Relaxed surfaces of CW2Au2 (R-3m)

Miller indices refer to the conventional cell with roughly a = 2.9 Å, c = 28.7 Å. A slab's termination, or an adsorbate's site, needn't be the most stable one. Unless it was free, the lattice is the bulk crystal's, which may come from another functional.

A (0001) slab (4 Au, 2 C and 4 W atoms), relaxed in r2SCAN:
10
Lattice="2.978 0 0 -1.489 2.579 0 0 0 31.0517" pbc="T T F"
Au 0 0 7.396
W 0 1.719 9.641
C 0 0 10.856
W 1.489 0.86 12.093
Au 0 0 14.345
Au 0 1.719 16.706
W 1.489 0.86 18.959
C 0 1.719 20.196
W 0 0 21.411
Au 0 1.719 23.656
